Relaxed surfaces of Hf2Na6O7 (C2/c)

Miller indices refer to the conventional cell with roughly a = 11.1 Å, b = 6.3 Å, c = 10.9 Å, beta = 100.5°. A slab's termination, or an adsorbate's site, needn't be the most stable one. Unless it was free, the lattice is the bulk crystal's, which may come from another functional.

A (201) slab (12 Hf, 36 Na and 42 O atoms), relaxed in r2SCAN+rVV10:
90
Lattice="6.3819 0 0 -3.1909 13.1015 0 0 0 26.5792" pbc="T T F"
Na 0.849 3.937 7.107
O 2.664 12.595 7.324
Na 4.01 0.714 7.545
Na 3.809 7.07 7.472
Na -2.55 10.72 7.518
Na 0.973 10.919 7.503
O 2.397 2.275 7.594
O -0.943 5.327 7.565
O 2.593 5.191 7.657
Na 0.948 6.875 7.702
Hf 0.807 0.846 7.846
O 5.66 2.366 7.795
O 2.198 8.97 7.788
Hf 4.098 3.931 7.941
O -0.957 12.338 7.92
O 3.854 7.577 9.692
Na 2.353 12.163 9.725
O 0.839 0.631 9.81
Na -0.876 5.961 9.819
Hf 2.448 8.943 9.775
Na 2.511 2.242 9.916
O 4.117 4.008 9.939
Na 2.491 5.748 9.882
O -2.493 10.532 9.938
O 0.661 10.615 9.869
O 3.806 0.391 10.046
Na -0.791 8.908 10.002
Hf -0.759 12.088 9.986
Na 5.399 2.045 10.098
O 0.946 7.392 10.1
O 2.573 2.741 12.033
Na 4.021 7.299 11.984
O 2.276 8.788 11.997
Na 0.934 1.04 12.08
O -0.694 5.676 12.1
Na 0.699 10.452 12.148
Na 3.843 0.854 12.198
Hf 3.971 4.115 12.162
O 2.525 5.633 12.214
Hf 0.817 7.292 12.219
Na -2.287 10.271 12.25
O -0.974 12.214 12.171
Na 0.819 4.041 12.282
O -0.625 8.604 12.29
O 5.462 2.514 12.353
O 4.111 3.93 14.226
Na 2.372 2.402 14.297
Na 2.287 9.274 14.329
O 0.625 10.942 14.289
O 0.666 0.811 14.365
Hf 5.602 2.329 14.418
Na -0.652 5.59 14.381
O 0.974 7.332 14.408
Na -0.699 9.094 14.431
Hf -0.817 12.253 14.36
O 3.885 0.768 14.479
O 0.617 3.703 14.546
Na 2.257 5.404 14.499
O -2.276 10.757 14.583
Na 2.361 12.246 14.595
Na 4.174 4.399 16.481
O -0.615 6.053 16.533
O -0.946 12.153 16.479
O 5.456 2.436 16.64
Hf 0.759 7.457 16.593
O 2.493 9.014 16.641
Na 0.791 10.638 16.577
Na 0.7 0.696 16.697
Na 0.68 4.202 16.663
O -0.661 8.93 16.711
Na 4.067 0.483 16.76
O 2.352 5.813 16.769
Hf -2.448 10.603 16.804
Na 4.029 7.383 16.854
O 2.528 11.969 16.887
Hf 5.475 2.513 18.638
Hf 2.384 5.598 18.733
O 0.957 7.207 18.659
O 3.913 4.078 18.784
O -2.198 10.575 18.791
O 0.598 1.253 18.922
Na -0.948 12.67 18.877
O 4.134 1.117 19.014
O 0.794 4.168 18.985
Na -0.819 5.73 19.034
Na -0.973 8.626 19.076
Na 2.55 8.825 19.061
Na 2.573 12.476 19.108
O 3.718 6.95 19.255
Na 2.342 2.507 19.472

A (11-2) slab (12 Hf, 36 Na and 42 O atoms), relaxed in r2SCAN+rVV10:
90
Lattice="6.43 0 0 -1.8404 14.4948 0 0 0 26.5785" pbc="T T F"
Na 2.198 5.678 7.336
Na 5.542 5.655 7.376
O 3.871 6.991 7.424
Na 2.279 2.306 7.844
O 0.642 4.178 7.856
Na 3.885 13.673 7.855
Na 5.828 2.11 8.088
O 1.061 0.481 8.214
O 3.927 0.606 8.151
O -0.904 12.128 8.691
O 2.33 12.158 8.69
Hf 0.711 13.772 8.701
Na 0.719 10.543 8.989
Hf 3.933 10.828 9.146
O 2.594 9.172 9.234
O 5.252 9.164 9.221
Hf 3.922 7.524 9.25
Na 0.714 7.792 9.357
O 5.547 6.193 9.691
O 2.292 6.145 9.751
Hf 0.844 4.483 9.877
O 2.305 3.168 9.952
Na 4.05 4.511 10.127
Na 3.975 1.552 10.296
O 5.811 3.01 10.329
Na 0.955 1.331 10.39
O 0.733 14.155 10.648
O 3.944 11.167 11.011
Na -0.749 12.494 11.069
Na 2.219 12.51 11.06
Na -0.986 9.518 11.536
Na 2.441 9.519 11.559
O 0.726 10.884 11.661
O 0.723 4.627 12.041
Na 5.512 6.295 12.016
O 3.908 7.959 12.051
Na 2.583 6.105 12.165
Na 2.474 3.144 12.254
O 4.218 4.449 12.401
Hf 5.69 3.163 12.524
O 4.215 1.501 12.613
O 0.993 1.465 12.659
Hf 2.589 0.143 13.019
Na 3.977 11.498 13.307
O -0.582 12.972 13.294
O 2.1 12.961 13.284
Na 3.971 14.435 13.272
Hf 0.77 11.295 13.559
O 2.366 9.973 13.919
O -0.856 9.937 13.966
Hf 4.099 8.275 14.055
O -0.859 6.989 14.178
Na 0.885 8.294 14.325
Na 0.776 5.333 14.413
O 5.881 3.479 14.527
O 2.636 6.811 14.537
Na 4.276 5.143 14.562
O 2.633 0.554 14.918
Na 0.918 1.919 15.019
Na 4.345 1.92 15.043
Na -0.701 13.423 15.518
Na 2.267 13.438 15.51
O 5.844 0.271 15.567
O 0.786 11.777 15.93
O 3.978 8.428 16.25
Na 2.404 10.107 16.189
Na -0.616 9.886 16.282
Na -0.691 6.927 16.452
O 1.054 8.27 16.626
Hf 2.515 6.955 16.701
O 1.067 5.293 16.828
O 4.242 5.245 16.888
Na 2.644 3.646 17.222
O 0.765 2.266 17.344
Hf 5.866 3.914 17.328
Hf 5.855 0.61 17.432
O 4.536 2.274 17.357
Na 2.64 0.895 17.59
Hf 0.808 12.161 17.877
O -0.812 13.775 17.888
O 2.422 13.805 17.887
O -0.569 10.832 18.427
O 2.298 10.957 18.365
Na 3.961 9.328 18.49
O 2.717 7.26 18.723
Na 1.08 9.132 18.734
Na 4.064 12.26 18.724
O -0.512 4.447 19.154
Na 1.161 5.76 19.243
Na 4.246 5.783 19.203

A (22-3) slab (20 Hf, 60 Na and 70 O atoms), relaxed in r2SCAN+rVV10:
150
Lattice="6.43 0 0 -0.5137 25.496 0 0 0 24.8656" pbc="T T F"
Na 0.621 10.23 7.161
O 2.022 18.713 7.348
Na 3.924 4.148 7.385
Na 3.408 17.034 7.41
Na 0.629 17.017 7.515
Na 3.574 13.393 7.624
Na 0.253 19.932 7.571
Na 3.809 19.907 7.564
O 4.85 25.193 7.6
O 2.391 11.454 7.715
O 5.255 11.568 7.677
Na 3.64 23.266 7.724
Na 0.129 23.476 7.695
O 5.827 5.518 7.843
O 2.284 8.546 7.765
O 5.533 8.567 7.779
Na 0.714 13.154 7.824
Na 0.784 0.842 7.877
O 2.312 2.581 7.914
O 2.023 5.525 7.877
Na 3.919 6.931 7.933
O 5.536 2.601 8.029
Hf 0.7 7.21 8.019
Hf 3.871 10.203 8.016
O 1.951 15.16 7.954
O 5.229 21.696 8.001
Hf 3.987 0.939 8.106
O 5.226 18.13 8.081
O 2.07 24.965 8.07
Hf 0.708 3.912 8.228
Na 2.052 18.553 9.602
O 0.7 7.249 9.919
Na 5.246 12.219 9.906
O 3.599 13.858 9.853
Hf 2.192 15.301 9.913
O 4.008 0.753 10.047
O 3.886 10.285 10.011
Na 2.289 12.008 9.962
Hf 5.286 18.254 9.987
Hf 5.199 21.533 10.045
O 0.486 23.059 10.044
Na 5.167 24.622 9.978
Na 5.366 15.17 10.12
O 0.488 16.818 10.122
O 0.145 19.892 10.079
O 3.915 19.884 10.1
O 3.53 23.062 10.067
O 0.99 0.46 10.25
O 0.716 3.969 10.197
Na 2.418 8.586 10.166
Na 5.423 8.625 10.159
O 0.656 13.588 10.209
O 3.627 16.785 10.171
Hf 1.884 24.517 10.241
Na 2.301 2.256 10.289
Na 2.267 5.6 10.265
Na 5.586 5.589 10.256
Na 5.837 2.061 10.414
Na 2.02 21.297 10.409
O 3.928 6.948 10.526
Na 3.801 13.503 12.067
O 5.275 21.701 12.056
Na 0.726 7.276 12.238
O 5.52 11.783 12.217
Hf 0.604 13.454 12.207
O 2.032 14.914 12.185
O 2.284 11.785 12.275
O 2.078 24.67 12.289
Na 3.948 0.999 12.422
O 2.281 2.735 12.417
O 2.579 8.718 12.433
O 5.274 8.727 12.432
Hf 3.902 10.4 12.393
O 5.572 14.71 12.448
Na 3.905 16.446 12.444
Na 0.445 16.661 12.369
Na 0.329 20.011 12.377
Na 3.798 19.98 12.423
Na 3.54 22.96 12.443
Na 0.978 0.784 12.497
Hf 3.95 7.044 12.473
Na 0.58 22.93 12.489
O 2.333 5.661 12.648
O 5.569 5.659 12.591
Na 0.697 10.168 12.627
O 5.261 18.271 12.576
O 5.821 2.531 12.68
Hf 0.819 3.99 12.659
Na 4.052 3.942 12.799
O 2.064 21.239 12.809
O 3.925 10.496 14.34
Na 2.016 15.384 14.452
Na 5.319 21.644 14.457
Na 5.586 11.844 14.601
Na 2.266 11.856 14.609
Na 5.551 15.189 14.577
O 0.433 16.984 14.616
Hf 5.455 18.423 14.625
O 0.934 0.626 14.744
O 4.225 0.66 14.695
Na 2.486 2.275 14.746
O 0.766 3.857 14.656
Na 2.429 8.82 14.706
Na 5.434 8.859 14.7
O 0.707 13.475 14.669
O 3.845 16.692 14.818
O 0.422 19.882 14.822
O 3.809 19.879 14.799
Hf 2.14 21.408 14.821
O 0.764 23.048 14.787
O 3.424 23.057 14.766
Na 5.563 5.436 14.903
O 3.967 7.16 14.855
O 0.722 10.195 14.947
Na 2.171 18.319 14.887
Hf 2.053 24.686 14.878
Hf 5.66 2.144 14.953
O 4.254 3.587 15.013
Na 2.607 5.226 14.96
Na 5.287 24.387 15.264
Hf 0.715 13.532 16.638
Hf 3.981 7.242 16.85
Hf 0.722 10.234 16.846
O 2.317 14.844 16.837
Hf 3.865 16.506 16.759
O 5.269 17.976 16.795
O 2.112 24.811 16.785
O 5.902 2.284 16.912
Na 3.933 10.514 16.932
O 2.109 21.244 16.865
Na 0.709 4.291 17.042
O 2.026 11.927 17.022
O 5.83 11.92 16.989
O 5.54 14.863 16.951
Na 0.639 16.603 16.989
O 2.32 8.878 17.087
O 5.568 8.898 17.101
Na 3.699 19.675 17.141
Na 4.278 4.052 17.241
O 2.597 5.876 17.188
O 5.461 5.991 17.15
Na 0.78 19.465 17.171
O 2.489 17.748 17.266
Na 0.656 23.008 17.295
Na 3.529 23.034 17.301
Na 0.794 0.428 17.351
Na 4.444 0.41 17.455
Na 3.928 13.296 17.48
O 5.316 24.227 17.518
Na 0.801 7.215 17.705

A (10-1) slab (12 Hf, 36 Na and 42 O atoms), relaxed in r2SCAN+rVV10:
90
Lattice="6.3819 0 0 0 13.7999 0 0 0 28.2783" pbc="T T F"
Na 0.74 5.655 7.576
Na 2.451 12.555 7.576
Na 0.024 1.265 7.877
O 0.391 3.449 7.878
Na 3.167 8.165 7.877
O 2.8 10.349 7.878
O 2.572 6.282 8.91
O 0.619 13.182 8.91
Na 2.382 3.954 9.141
O 5.497 5.802 9.079
Na 0.809 10.854 9.141
O 4.076 12.702 9.079
Hf 5.729 3.754 9.535
Hf 3.844 10.654 9.535
O 5.4 1.671 9.937
O 4.173 8.571 9.937
Hf 3.974 6.464 10.309
Hf 5.598 13.364 10.309
Na 0.863 6.372 10.408
Na 2.328 13.272 10.408
O 0.783 4.013 10.746
O 4.052 4.321 10.723
O 2.408 10.913 10.746
O 5.521 11.221 10.723
Na 0.709 1.999 11.644
Na 2.482 8.898 11.644
Na 4.068 2.17 11.762
Na 5.505 9.07 11.762
O 2.559 6.676 11.914
O 0.632 13.576 11.914
O 5.759 6.806 12.033
O 3.814 13.706 12.033
Na 2.347 4.423 12.302
Na 0.844 11.323 12.302
Na 5.698 4.605 12.452
Na 3.875 11.505 12.452
O 2.286 2.231 13.277
O 0.905 9.131 13.277
O 5.743 2.633 13.372
O 3.83 9.533 13.372
Na 5.551 0.347 13.516
Na 4.022 7.247 13.516
Hf 2.406 0.124 13.581
Hf 0.785 7.024 13.581
O 1.002 4.929 14.139
O 2.189 11.829 14.139
Hf 0.785 2.833 14.697
Hf 2.406 9.733 14.697
Na 4.022 2.61 14.762
Na 5.551 9.51 14.762
O 3.83 0.325 14.907
O 5.743 7.225 14.907
O 0.905 0.726 15.002
O 2.286 7.626 15.002
Na 5.698 5.252 15.826
Na 3.875 12.152 15.826
Na 2.347 5.434 15.977
Na 0.844 12.334 15.977
O 5.759 3.051 16.245
O 3.814 9.951 16.245
O 2.559 3.182 16.364
O 0.632 10.081 16.364
Na 5.505 0.787 16.516
Na 4.068 7.687 16.516
Na 2.482 0.959 16.634
Na 0.709 7.859 16.634
O 0.783 5.844 17.532
O 2.408 12.744 17.532
O 4.052 5.536 17.555
O 5.521 12.436 17.555
Na 0.863 3.485 17.87
Na 2.328 10.385 17.87
Hf 3.974 3.393 17.97
Hf 5.598 10.293 17.97
O 4.173 1.286 18.341
O 5.4 8.186 18.341
Hf 5.729 6.103 18.744
Hf 3.844 13.003 18.744
Na 2.382 5.904 19.137
Na 0.809 12.803 19.137
O 5.497 4.056 19.2
O 4.076 10.955 19.2
O 2.572 3.575 19.369
O 0.619 10.475 19.369
Na 3.167 1.692 20.401
O 0.391 6.409 20.401
Na 0.024 8.592 20.401
O 2.8 13.309 20.401
Na 0.74 4.202 20.702
Na 2.451 11.102 20.702

A (201) slab (20 Hf, 60 Na and 70 O atoms), relaxed in r2SCAN+rVV10 with the first 60 atoms held:
150
Lattice="6.3819 0 0 -3.1909 13.1015 0 0 0 35.5416" pbc="T T F"
O 4.114 3.922 14.222
O 0.665 0.812 14.348
Na 2.37 2.408 14.28
Na 2.278 9.273 14.304
O 0.629 10.949 14.259
Hf -0.792 12.288 14.343
Na -0.67 5.568 14.378
O 0.984 7.329 14.41
Na -0.67 9.091 14.442
O 3.856 0.745 14.471
Hf 5.59 2.371 14.477
Na 2.278 5.386 14.516
Na 2.37 12.251 14.539
O 0.629 3.71 14.561
O -2.268 10.737 14.598
Na 4.104 4.387 16.544
O -0.629 6.062 16.5
Na 0.821 10.623 16.521
O -0.923 12.137 16.462
Na 0.67 0.682 16.618
Hf 0.792 7.401 16.583
O 2.526 9.027 16.589
O 5.398 2.443 16.651
Na 0.67 4.205 16.683
O -0.665 8.961 16.712
Hf -2.399 10.586 16.718
Na 4.104 0.499 16.757
O 2.268 5.851 16.839
Na 4.012 7.365 16.78
O 2.562 11.926 16.802
O 0.629 1.176 18.74
O 0.923 7.251 18.703
Hf 5.59 2.515 18.824
O 3.856 4.141 18.83
Na -0.821 5.737 18.762
Na -0.913 12.602 18.785
Na 2.521 8.897 18.859
O -2.207 10.658 18.891
Na 2.521 12.42 18.923
Na 2.37 2.478 19.021
O 0.665 4.074 18.953
Hf 2.399 5.7 18.959
O 3.82 7.039 19.042
Na -0.913 8.714 18.997
O 4.114 0.965 19.079
O 5.459 2.364 20.944
Na 0.821 0.851 21.002
Na 0.913 7.716 21.026
O 2.562 9.391 20.981
Na 3.86 4.011 21.099
O 2.207 5.772 21.132
Hf -2.399 10.73 21.064
O -0.665 12.356 21.07
Hf 3.983 0.814 21.199
Na 0.913 3.828 21.238
Na 3.86 7.533 21.164
O 2.526 12.289 21.193
O 2.562 2.153 21.283
O -0.923 9.18 21.32
Na 0.821 10.693 21.261
Na 0.85 3.936 7.104
O 2.665 12.593 7.322
Na 4.011 0.713 7.545
Na 3.81 7.068 7.47
Na -2.549 10.718 7.517
Na 0.974 10.917 7.503
O 2.398 2.274 7.59
O -0.942 5.325 7.561
O 2.594 5.19 7.655
Na 0.95 6.874 7.701
Hf 0.807 0.845 7.843
O 5.66 2.365 7.792
O 2.201 8.968 7.788
Hf 4.098 3.929 7.936
O -0.957 12.338 7.918
O 3.858 7.573 9.691
Na 2.353 12.16 9.725
O 0.838 0.63 9.807
Na -0.873 5.958 9.816
Hf 2.453 8.938 9.775
Na 2.509 2.241 9.912
O 4.118 4.006 9.935
Na 2.494 5.744 9.882
O -2.49 10.53 9.939
O 0.659 10.616 9.864
O 3.808 0.391 10.044
Na -0.787 8.904 10.003
Hf -0.76 12.091 9.983
Na 5.403 2.046 10.097
O 0.949 7.388 10.1
O 2.571 2.741 12.025
Na 4.026 7.293 11.986
O 2.281 8.785 11.993
Na 0.917 1.053 12.083
O -0.69 5.674 12.098
Na 0.695 10.443 12.133
Na 3.854 0.866 12.193
Hf 3.98 4.103 12.15
O 2.526 5.632 12.219
Hf 0.823 7.28 12.218
O -0.98 12.217 12.169
Na 0.82 4.038 12.291
O -0.619 8.596 12.297
Na -2.275 10.262 12.253
O 5.454 2.528 12.363
O 3.81 4.506 23.245
O -2.263 10.574 23.179
Na 5.465 2.839 23.289
Hf 2.368 5.822 23.323
O 0.665 7.469 23.322
Na 2.371 9.063 23.251
Na -0.663 12.235 23.349
O 4.171 0.884 23.373
Na 2.496 2.658 23.409
O 3.88 7.428 23.443
Hf -0.79 8.999 23.391
O 0.91 4.316 23.549
O 0.62 10.361 23.516
Na 2.274 12.048 23.458
Na -0.835 5.808 23.556
O 2.242 5.713 25.442
Na -2.212 11.055 25.444
Na 3.978 4.198 25.539
O -0.617 12.71 25.497
Hf 3.951 1.011 25.558
O 5.681 2.572 25.602
O -0.927 9.095 25.607
Na 0.682 10.861 25.63
O 2.532 2.486 25.677
Na 4.064 7.144 25.726
Na 0.697 7.358 25.659
O 2.353 12.471 25.735
Na 0.838 0.941 25.817
Hf 0.738 4.163 25.766
O -0.667 5.528 25.85
O 4.148 0.764 27.624
Hf -0.907 9.172 27.606
Hf 2.384 12.257 27.699
O 0.99 4.134 27.754
Na 2.241 6.228 27.841
O -2.469 10.737 27.75
O 0.597 7.912 27.887
Na 2.217 2.185 28.038
Na 5.74 2.384 28.025
O 4.133 7.777 27.98
O 0.793 10.827 27.952
Na -0.82 12.389 27.997
Na -0.619 6.033 28.072
O 0.526 0.509 28.219
Na 2.341 9.166 28.438
